Relaxed structures from a DFT study of gaseous InH3(NHMe2); name: (dimethylamine)trihydridoindium

They can include metastable forms and fragments. An ion may have rearranged or come apart. Learned potentials proposed many of the starting structures.

The neutral form of InH3(NHMe2) (2 C, 10 H, 1 In and 1 N atoms, singlet), relaxed in ωB97X-D3(BJ):
14
pbc="F F F"
In -0.7 -0.212 -1.883
H 0.521 -1.194 -2.635
H -0.544 1.517 -1.975
H -2.28 -0.889 -1.629
C 1.462 0.074 0.41
N 0.073 -0.397 0.324
C -0.828 0.325 1.232
H 1.858 0.01 1.438
H 1.5 1.122 0.078
H 2.092 -0.523 -0.264
H 0.043 -1.388 0.543
H -1.841 -0.092 1.149
H -0.865 1.381 0.928
H -0.491 0.268 2.282

The cation of InH3(NHMe2) (2 C, 10 H, 1 In and 1 N atoms, charge +1, doublet), relaxed in ωB97X-D3(BJ):
14
pbc="F F F"
In 1.73 -1.002 -3.242
H 0.424 0.096 -0.378
H 0.866 -0.369 -1.772
H 3.223 -1.834 -2.906
C -0.328 -0.8 1.344
N 0.011 0.407 0.536
C -1.151 1.3 0.254
H -1.077 -1.386 0.795
H 0.58 -1.398 1.494
H -0.737 -0.482 2.312
H 0.743 0.939 1.011
H -0.809 2.152 -0.347
H -1.574 1.651 1.204
H -1.901 0.727 -0.304

The anion of InH3(NHMe2) (2 C, 10 H, 1 In and 1 N atoms, charge -1, doublet), relaxed in ωB97X-D3(BJ):
14
pbc="F F F"
In 1.061 -1.123 -2.41
H 0.77 -1.403 -4.145
H 1.099 0.638 -2.061
H -0.199 -1.886 -1.402
C 0.777 0.036 1.5
N -0.002 0.994 0.73
C -1.417 0.657 0.717
H 0.621 -1.015 1.179
H 0.514 0.114 2.571
H 1.849 0.263 1.397
H 0.342 0.983 -0.229
H -1.957 1.351 0.052
H -1.838 0.768 1.733
H -1.618 -0.376 0.368

The neutral form of InH2(NHMe2) (2 C, 9 H, 1 In and 1 N atoms, doublet), relaxed in ωB97X-D3(BJ):
13
pbc="F F F"
In 2.01 0.628 0.786
H 2.735 1.047 -0.761
H 2.015 -1.054 1.303
C -0.218 -0.423 -1.213
N -0.214 0.485 -0.058
C -1.143 0.059 0.996
H 0.464 -0.039 -1.984
H -1.229 -0.545 -1.642
H 0.15 -1.408 -0.888
H -0.461 1.419 -0.368
H -1.135 0.794 1.813
H -0.801 -0.906 1.399
H -2.174 -0.056 0.618

The cation of InH2(NHMe2) (2 C, 9 H, 1 In and 1 N atoms, charge +1, singlet), relaxed in ωB97X-D3(BJ):
13
pbc="F F F"
In 0.496 0.945 -1.813
H -0.489 0.64 -3.138
H 1.817 1.685 -1.081
C 0.614 -1.243 0.364
N -0.374 -0.239 -0.105
C -0.791 0.681 0.984
H 1.531 -0.725 0.68
H 0.219 -1.815 1.216
H 0.853 -1.941 -0.452
H -1.2 -0.736 -0.432
H 0.082 1.259 1.321
H -1.564 1.371 0.616
H -1.194 0.119 1.84

The anion of InH2(NHMe2) (2 C, 9 H, 1 In and 1 N atoms, charge -1, singlet), relaxed in ωB97X-D3(BJ):
13
pbc="F F F"
In -2.497 0.911 -1.438
H -1.426 2.164 -0.507
H -1 0.212 -2.335
C 1.564 -0.294 -0.138
N 0.565 0.34 0.707
C -0.503 -0.58 1.066
H 2.31 0.453 -0.457
H 1.133 -0.757 -1.05
H 2.097 -1.077 0.433
H 0.134 1.109 0.192
H -1.302 -0.029 1.586
H -0.951 -1.093 0.188
H -0.124 -1.359 1.753
